Relaxed crystal structures

Cu2GeO3 (Cc), relaxed in r2SCAN:
{"group": "Cc", "cell": {"a": 5.486, "b": 10.647, "c": 5.364, "beta": 107.81}, "sites": [["Cu", "4a", 0, 0.1282, 0], ["Cu", "4a", 0.1721, 0.197, 0.6086], ["Ge", "4a", 0.556, 0.0827, 0.4561], ["O", "4a", 0.1832, 0.4618, 0.2957], ["O", "4a", 0.2072, 0.2769, 0.9268], ["O", "4a", 0.2228, 0.0807, 0.3657]]}
